Relaxed structures from a DFT study of Ti on Si's site at the Lomer edge dislocation in Si (Fd-3m)

They can include metastable forms and reference structures, such as a clean host or a free molecule. Learned potentials proposed many of the starting structures, and made any amorphous part.

The defect in the dipole's cell (Si559Ti, charge +1, net moment 0.9 μB), relaxed in r2SCAN:
560
Lattice="19.118 -19.3038 -1.9265 19.1181 19.3038 1.9234 0 0 15.3992" pbc="T T T"
Si 19.193 -17.244 -0.003
Si 21.21 -15.861 -0.003
Si 17.382 -15.837 -0.003
Si 15.886 -11.674 -0.005
Si 19.621 -11.734 -0.004
Si 23.464 -11.728 -0.003
Si 12.108 -11.565 -0.01
Si 25.445 -10.365 -0.003
Si 14.036 -10.296 -0.006
Si 17.777 -10.311 -0.004
Si 21.546 -10.34 -0.004
Si 8.269 -6.47 -0.003
Si 12.106 -6.476 -0.004
Si 15.825 -6.301 -0.003
Si 19.538 -6.176 -0.006
Si 23.403 -6.158 -0.003
Si 27.358 -6.036 -0.002
Si 31.282 -6.039 -0.001
Si 10.191 -5.234 -0.002
Si 6.489 -5.017 -0.002
Si 13.893 -5.022 -0.002
Si 17.582 -4.804 -0.003
Si 21.409 -4.786 -0.006
Si 25.299 -4.737 -0.001
Si 33.338 -4.735 -0.002
Si 29.325 -4.581 0.001
Si 9.004 -1.236 -0.001
Si 11.388 -1.238 0
Si 5.408 -0.759 -0.001
Si 14.989 -0.757 -0.002
Si 1.536 -0.702 -0.001
Si 18.884 -0.682 -0.014
Si 35.898 -0.661 -0.005
Si 22.787 -0.607 -0.013
Si 26.76 -0.613 0.039
Si 31.955 -0.541 -0.003
Si 24.739 0.747 0.087
Si 18.846 -18.587 1.922
Si 17.574 -14.48 1.921
Si 21.39 -14.49 1.922
Si 19.526 -13.101 1.922
Si 23.391 -13.13 1.922
Si 15.822 -12.985 1.923
Si 10.173 -9.035 1.908
Si 14.041 -9.01 1.919
Si 17.781 -8.972 1.92
Si 21.549 -8.948 1.921
Si 25.448 -8.931 1.922
Si 29.313 -8.926 1.923
Si 12.109 -7.76 1.916
Si 8.26 -7.744 1.923
Si 15.888 -7.618 1.921
Si 23.469 -7.563 1.921
Si 19.629 -7.549 1.919
Si 27.377 -7.483 1.923
Si 10.194 -3.989 1.923
Si 6.584 -3.716 1.924
Si 13.801 -3.721 1.924
Si 17.398 -3.44 1.916
Si 21.239 -3.403 1.91
Si 25.187 -3.339 1.924
Si 33.466 -3.337 1.922
Si 29.343 -3.135 1.937
Si 8.507 -2.472 1.923
Si 11.882 -2.472 1.924
Si 4.986 -2.092 1.924
Si 15.403 -2.093 1.923
Si 19.217 -2.029 1.916
Si 23.093 -1.984 1.921
Si 35.569 -2.014 1.921
Si 31.573 -1.892 1.924
Si 7.936 1.9 1.924
Si 12.449 1.899 1.924
Si 3.934 2.027 1.924
Si 16.453 2.027 1.924
Si 20.317 2.071 1.928
Si 34.514 2.104 1.92
Si 27.614 2.469 1.916
Si 30.996 2.483 1.92
Si 10.19 3.115 1.923
Si 6.039 3.348 1.923
Si 14.344 3.347 1.924
Si 18.293 3.446 1.924
Si 22.128 3.475 1.919
Si 25.698 3.727 1.913
Si 32.917 3.728 1.92
Si 29.3 3.99 1.916
Si 8.254 7.486 1.923
Si 12.128 7.486 1.924
Si 16.033 7.577 1.926
Si 19.857 7.598 1.943
Si 23.612 7.627 1.921
Si 27.339 7.694 1.885
Si 10.191 8.929 1.924
Si 14.053 8.938 1.924
Si 17.938 8.981 1.933
Si 21.722 8.991 1.923
Si 25.455 9.012 1.921
Si 29.277 8.977 1.904
Si 23.68 13 1.922
Si 16.111 13.144 1.925
Si 19.975 13.116 1.923
Si 18.111 14.505 1.923
Si 21.927 14.494 1.923
Si 27.116 -1.937 1.958
Si 24.114 2.092 1.951
Si 19.195 -17.243 3.847
Si 21.211 -15.861 3.847
Si 17.385 -15.836 3.847
Si 15.892 -11.671 3.848
Si 19.624 -11.733 3.847
Si 23.465 -11.728 3.847
Si 12.119 -11.557 3.848
Si 25.446 -10.366 3.847
Si 14.044 -10.29 3.849
Si 17.782 -10.307 3.848
Si 21.548 -10.339 3.847
Si 8.272 -6.471 3.849
Si 12.1 -6.488 3.848
Si 15.824 -6.302 3.845
Si 19.536 -6.175 3.84
Si 23.399 -6.162 3.847
Si 27.355 -6.036 3.848
Si 10.192 -5.234 3.849
Si 6.491 -5.018 3.849
Si 13.887 -5.03 3.847
Si 17.581 -4.801 3.843
Si 21.408 -4.786 3.839
Si 25.292 -4.739 3.848
Si 33.336 -4.732 3.848
Si 9.001 -1.239 3.849
Si 11.383 -1.24 3.85
Si 5.408 -0.759 3.849
Si 14.974 -0.761 3.848
Si 1.538 -0.703 3.849
Si 18.851 -0.699 3.847
Si 35.902 -0.661 3.846
Si 31.961 -0.54 3.848
Si 12.841 0.549 3.849
Si 7.543 0.55 3.849
Si 3.601 0.674 3.849
Si 16.785 0.673 3.849
Si 20.665 0.72 3.849
Si 34.094 0.772 3.846
Si 28.124 1.249 3.845
Si 30.504 1.25 3.846
Si 10.192 4.575 3.848
Si 6.166 4.746 3.848
Si 14.217 4.744 3.849
Si 18.111 4.814 3.85
Si 21.927 4.826 3.848
Si 25.603 5.02 3.844
Si 33.013 5.029 3.845
Si 29.304 5.236 3.843
Si 8.229 6.039 3.848
Si 12.154 6.038 3.848
Si 16.109 6.172 3.849
Si 19.973 6.206 3.849
Si 23.684 6.318 3.848
Si 27.384 6.471 3.844
Si 31.225 6.473 3.844
Si 21.723 10.327 3.847
Si 25.455 10.297 3.846
Si 14.059 10.371 3.85
Si 19.878 11.749 3.848
Si 23.613 11.687 3.847
Si 18.292 15.875 3.848
Si 22.118 15.851 3.848
Si 20.308 17.258 3.847
Si 31.284 -6.043 3.852
Si 29.327 -4.588 3.856
Si 22.728 -0.654 3.855
Si 26.681 -0.55 3.851
Si 24.541 0.766 3.867
Si 17.948 10.365 3.856
Si 16.031 11.747 3.852
Si 12.133 11.819 3.85
Si 18.846 -18.587 5.772
Si 17.574 -14.48 5.772
Si 21.39 -14.49 5.772
Si 19.526 -13.101 5.772
Si 23.391 -13.13 5.772
Si 15.822 -12.985 5.773
Si 10.175 -9.034 5.789
Si 14.043 -9.006 5.776
Si 17.785 -8.967 5.773
Si 21.548 -8.947 5.772
Si 25.448 -8.932 5.772
Si 29.313 -8.927 5.772
Si 12.11 -7.758 5.781
Si 8.261 -7.744 5.776
Si 15.891 -7.612 5.775
Si 23.469 -7.565 5.772
Si 19.633 -7.541 5.772
Si 27.375 -7.484 5.772
Si 10.191 -3.99 5.774
Si 6.582 -3.717 5.774
Si 13.797 -3.724 5.772
Si 17.387 -3.45 5.772
Si 21.218 -3.428 5.772
Si 25.171 -3.341 5.772
Si 33.464 -3.336 5.772
Si 29.324 -3.116 5.772
Si 8.504 -2.472 5.774
Si 11.88 -2.473 5.775
Si 4.985 -2.092 5.774
Si 15.396 -2.096 5.772
Si 19.202 -2.043 5.773
Si 23.066 -2.022 5.773
Si 35.568 -2.014 5.771
Si 27.07 -1.898 5.772
Si 31.57 -1.89 5.772
Si 7.936 1.9 5.773
Si 12.447 1.899 5.774
Si 3.935 2.027 5.774
Si 16.449 2.026 5.773
Si 20.309 2.064 5.773
Si 24.105 2.104 5.773
Si 34.518 2.105 5.77
Si 27.622 2.477 5.771
Si 31 2.483 5.771
Si 10.19 3.115 5.774
Si 6.04 3.348 5.773
Si 14.342 3.346 5.774
Si 18.291 3.443 5.774
Si 22.122 3.471 5.774
Si 25.703 3.725 5.773
Si 32.921 3.729 5.771
Si 29.308 3.995 5.772
Si 8.255 7.486 5.773
Si 12.13 7.485 5.773
Si 16.038 7.574 5.773
Si 19.877 7.572 5.774
Si 23.61 7.629 5.773
Si 27.371 7.744 5.772
Si 10.193 8.928 5.773
Si 14.058 8.935 5.773
Si 17.952 8.965 5.774
Si 21.723 8.992 5.773
Si 25.456 9.016 5.773
Si 29.304 9.009 5.772
Si 23.681 12.999 5.772
Si 16.108 13.149 5.773
Si 19.977 13.117 5.773
Si 18.112 14.505 5.773
Si 21.929 14.494 5.772
Si 19.193 -17.244 7.697
Si 21.21 -15.861 7.697
Si 17.383 -15.837 7.697
Si 15.888 -11.672 7.698
Si 19.621 -11.733 7.698
Si 23.464 -11.728 7.697
Si 12.109 -11.563 7.705
Si 25.445 -10.366 7.697
Si 14.037 -10.294 7.701
Si 17.779 -10.307 7.697
Si 21.546 -10.339 7.697
Si 8.269 -6.47 7.701
Si 12.107 -6.475 7.702
Si 15.826 -6.298 7.701
Si 19.538 -6.174 7.703
Si 23.4 -6.161 7.697
Si 27.356 -6.036 7.696
Si 31.285 -6.044 7.691
Si 10.191 -5.234 7.701
Si 6.489 -5.017 7.7
Si 13.893 -5.021 7.701
Si 17.584 -4.799 7.702
Si 21.409 -4.786 7.705
Si 25.293 -4.739 7.696
Si 33.338 -4.736 7.695
Si 29.328 -4.588 7.687
Si 9.001 -1.238 7.698
Si 11.383 -1.24 7.699
Si 5.408 -0.759 7.699
Si 14.974 -0.762 7.697
Si 1.538 -0.703 7.698
Si 18.851 -0.699 7.698
Si 22.728 -0.654 7.69
Si 35.902 -0.661 7.695
Si 26.681 -0.55 7.693
Si 31.961 -0.539 7.695
Si 12.841 0.549 7.699
Si 7.543 0.55 7.699
Si 3.601 0.674 7.699
Si 16.785 0.673 7.698
Si 20.665 0.72 7.697
Si 24.541 0.767 7.679
Si 34.094 0.772 7.695
Si 28.124 1.249 7.697
Si 30.504 1.25 7.697
Si 10.191 4.575 7.699
Si 6.166 4.746 7.698
Si 14.217 4.744 7.699
Si 18.111 4.815 7.697
Si 21.928 4.826 7.699
Si 25.602 5.02 7.701
Si 33.013 5.029 7.696
Si 29.304 5.236 7.7
Si 8.228 6.039 7.698
Si 12.153 6.038 7.699
Si 16.108 6.172 7.699
Si 19.973 6.206 7.698
Si 23.684 6.318 7.698
Si 27.384 6.471 7.701
Si 31.225 6.473 7.699
Si 21.724 10.327 7.699
Si 25.455 10.297 7.699
Si 14.061 10.367 7.697
Si 17.948 10.365 7.691
Si 16.032 11.746 7.694
Si 19.878 11.749 7.697
Si 23.613 11.687 7.698
Si 12.137 11.812 7.698
Si 18.291 15.875 7.698
Si 22.117 15.85 7.698
Si 20.307 17.258 7.697
Si 18.842 -18.587 9.622
Si 17.566 -14.481 9.622
Si 21.386 -14.49 9.622
Si 19.521 -13.102 9.622
Si 23.388 -13.131 9.622
Si 15.813 -12.987 9.622
Si 10.177 -9.026 9.628
Si 14.043 -9.006 9.624
Si 17.782 -8.972 9.624
Si 21.55 -8.948 9.623
Si 25.448 -8.93 9.622
Si 29.313 -8.926 9.621
Si 12.112 -7.754 9.626
Si 8.256 -7.746 9.626
Si 15.89 -7.615 9.624
Si 23.47 -7.563 9.622
Si 19.63 -7.548 9.625
Si 27.377 -7.483 9.621
Si 10.193 -3.987 9.625
Si 6.583 -3.715 9.625
Si 13.804 -3.717 9.625
Si 17.399 -3.439 9.628
Si 21.239 -3.402 9.633
Si 25.187 -3.338 9.62
Si 33.467 -3.338 9.62
Si 29.343 -3.135 9.606
Si 8.506 -2.47 9.624
Si 11.883 -2.471 9.625
Si 4.985 -2.092 9.624
Si 15.405 -2.09 9.625
Si 19.218 -2.028 9.63
Si 23.092 -1.983 9.626
Si 35.569 -2.014 9.62
Si 27.116 -1.936 9.586
Si 31.574 -1.893 9.618
Si 7.935 1.9 9.623
Si 12.449 1.899 9.624
Si 3.934 2.027 9.623
Si 16.453 2.027 9.623
Si 20.316 2.071 9.618
Si 24.114 2.091 9.595
Si 34.514 2.104 9.621
Si 27.614 2.469 9.627
Si 30.996 2.483 9.622
Si 10.19 3.115 9.624
Si 6.039 3.348 9.623
Si 14.344 3.347 9.624
Si 18.292 3.447 9.624
Si 22.128 3.475 9.629
Si 25.698 3.727 9.633
Si 32.917 3.728 9.621
Si 29.3 3.99 9.627
Si 8.254 7.486 9.623
Si 12.128 7.486 9.623
Si 16.034 7.576 9.622
Si 19.857 7.598 9.604
Si 23.612 7.627 9.625
Si 10.191 8.928 9.623
Si 14.055 8.936 9.623
Si 17.938 8.981 9.614
Si 21.722 8.991 9.623
Si 25.455 9.012 9.624
Si 29.278 8.978 9.64
Si 23.68 13 9.624
Si 16.111 13.144 9.622
Si 19.975 13.116 9.622
Si 18.111 14.505 9.622
Si 21.927 14.495 9.623
Si 27.34 7.695 9.659
Si 19.183 -17.242 11.547
Si 21.203 -15.861 11.546
Si 17.367 -15.838 11.546
Si 15.887 -11.674 11.547
Si 19.622 -11.734 11.547
Si 23.464 -11.728 11.547
Si 12.112 -11.559 11.547
Si 25.445 -10.365 11.547
Si 14.039 -10.293 11.548
Si 17.778 -10.311 11.547
Si 21.547 -10.34 11.547
Si 8.269 -6.469 11.549
Si 12.106 -6.475 11.549
Si 15.825 -6.3 11.548
Si 19.538 -6.175 11.549
Si 23.403 -6.158 11.547
Si 27.358 -6.036 11.546
Si 31.282 -6.04 11.545
Si 10.191 -5.233 11.549
Si 6.489 -5.016 11.549
Si 13.893 -5.021 11.549
Si 17.583 -4.803 11.548
Si 21.41 -4.785 11.55
Si 25.299 -4.736 11.545
Si 33.338 -4.735 11.546
Si 29.325 -4.58 11.543
Si 9.004 -1.235 11.548
Si 11.388 -1.237 11.55
Si 5.408 -0.759 11.549
Si 14.989 -0.755 11.549
Si 1.536 -0.703 11.549
Si 35.898 -0.661 11.546
Si 26.759 -0.613 11.505
Si 31.955 -0.542 11.545
Si 7.542 0.551 11.549
Si 12.849 0.552 11.549
Si 3.599 0.674 11.549
Si 24.738 0.748 11.461
Si 34.087 0.769 11.545
Si 30.501 1.251 11.548
Si 10.189 4.576 11.549
Si 6.163 4.746 11.548
Si 14.212 4.746 11.548
Si 18.102 4.824 11.543
Si 21.87 4.892 11.508
Si 33.001 5.029 11.547
Si 8.226 6.039 11.548
Si 12.149 6.039 11.548
Si 16.099 6.176 11.55
Si 19.935 6.249 11.524
Si 23.685 6.305 11.544
Si 21.72 10.327 11.548
Si 14.058 10.372 11.547
Si 17.95 10.361 11.546
Si 16.033 11.744 11.547
Si 19.876 11.75 11.547
Si 23.61 11.687 11.548
Si 12.133 11.819 11.546
Si 18.292 15.875 11.547
Si 22.117 15.851 11.548
Si 20.307 17.258 11.547
Si 18.883 -0.682 11.56
Si 22.785 -0.605 11.558
Si 16.804 0.682 11.552
Si 20.699 0.759 11.559
Si 28.125 1.242 11.557
Si 25.524 4.883 11.644
Si 29.276 5.223 11.56
Si 27.308 6.383 11.582
Si 31.203 6.462 11.553
Si 25.449 10.294 11.551
Si 18.842 -18.587 13.472
Si 17.566 -14.481 13.47
Si 21.386 -14.491 13.471
Si 19.521 -13.103 13.471
Si 23.389 -13.131 13.471
Si 15.812 -12.988 13.471
Si 10.177 -9.026 13.468
Si 14.043 -9.007 13.471
Si 17.782 -8.972 13.471
Si 21.551 -8.947 13.471
Si 25.449 -8.93 13.471
Si 29.313 -8.926 13.472
Si 12.113 -7.755 13.472
Si 8.256 -7.746 13.472
Si 15.89 -7.616 13.472
Si 23.471 -7.562 13.471
Si 19.63 -7.548 13.471
Si 27.378 -7.482 13.471
Si 10.193 -3.987 13.473
Si 6.584 -3.714 13.474
Si 13.803 -3.717 13.473
Si 17.394 -3.445 13.472
Si 21.233 -3.405 13.471
Si 25.189 -3.34 13.471
Si 33.465 -3.338 13.471
Si 29.335 -3.127 13.471
Si 8.507 -2.469 13.473
Si 11.883 -2.471 13.474
Si 4.985 -2.092 13.474
Si 15.405 -2.092 13.473
Si 19.214 -2.038 13.473
Si 23.094 -1.994 13.472
Si 35.567 -2.015 13.471
Si 27.1 -1.918 13.472
Si 31.571 -1.893 13.471
Ti 23.498 1.534 13.474
Si 7.934 1.901 13.473
Si 12.453 1.901 13.474
Si 3.929 2.028 13.473
Si 16.466 2.036 13.474
Si 20.371 2.14 13.473
Si 34.491 2.107 13.47
Si 27.483 2.444 13.471
Si 30.95 2.498 13.47
Si 10.191 3.115 13.473
Si 6.037 3.348 13.473
Si 25.324 3.344 13.472
Si 14.347 3.352 13.474
Si 18.305 3.464 13.474
Si 22.129 3.674 13.473
Si 32.887 3.729 13.47
Si 29.202 3.955 13.471
Si 8.254 7.487 13.473
Si 12.128 7.486 13.473
Si 16.032 7.579 13.473
Si 19.864 7.585 13.473
Si 23.601 7.616 13.472
Si 27.351 7.709 13.471
Si 10.191 8.929 13.473
Si 14.052 8.939 13.473
Si 17.944 8.974 13.473
Si 21.721 8.991 13.473
Si 25.448 9.003 13.472
Si 29.286 8.988 13.472
Si 23.679 13 13.473
Si 16.11 13.144 13.473
Si 19.975 13.116 13.473
Si 18.111 14.505 13.472
Si 21.926 14.495 13.472
Si 25.523 4.882 15.3
Si 7.543 0.551 15.398
Si 12.849 0.551 15.398
Si 3.599 0.674 15.398
Si 16.803 0.681 15.396
Si 20.701 0.758 15.387
Si 34.087 0.77 15.396
Si 28.126 1.242 15.386
Si 30.501 1.251 15.394
Si 10.189 4.576 15.398
Si 6.164 4.746 15.398
Si 14.212 4.746 15.399
Si 18.102 4.824 15.404
Si 21.87 4.892 15.438
Si 33 5.028 15.393
Si 29.275 5.223 15.382
Si 8.226 6.039 15.398
Si 12.15 6.039 15.399
Si 16.099 6.177 15.398
Si 19.935 6.249 15.422
Si 23.685 6.305 15.401
Si 27.307 6.383 15.361
Si 31.202 6.461 15.388
Si 21.72 10.327 15.397
Si 25.449 10.294 15.394
Si 14.058 10.372 15.399
Si 17.95 10.361 15.4
Si 16.033 11.744 15.398
Si 19.876 11.749 15.398
Si 23.61 11.686 15.397
Si 12.133 11.82 15.398
Si 18.291 15.875 15.397
Si 22.117 15.851 15.397
Si 20.307 17.258 15.397
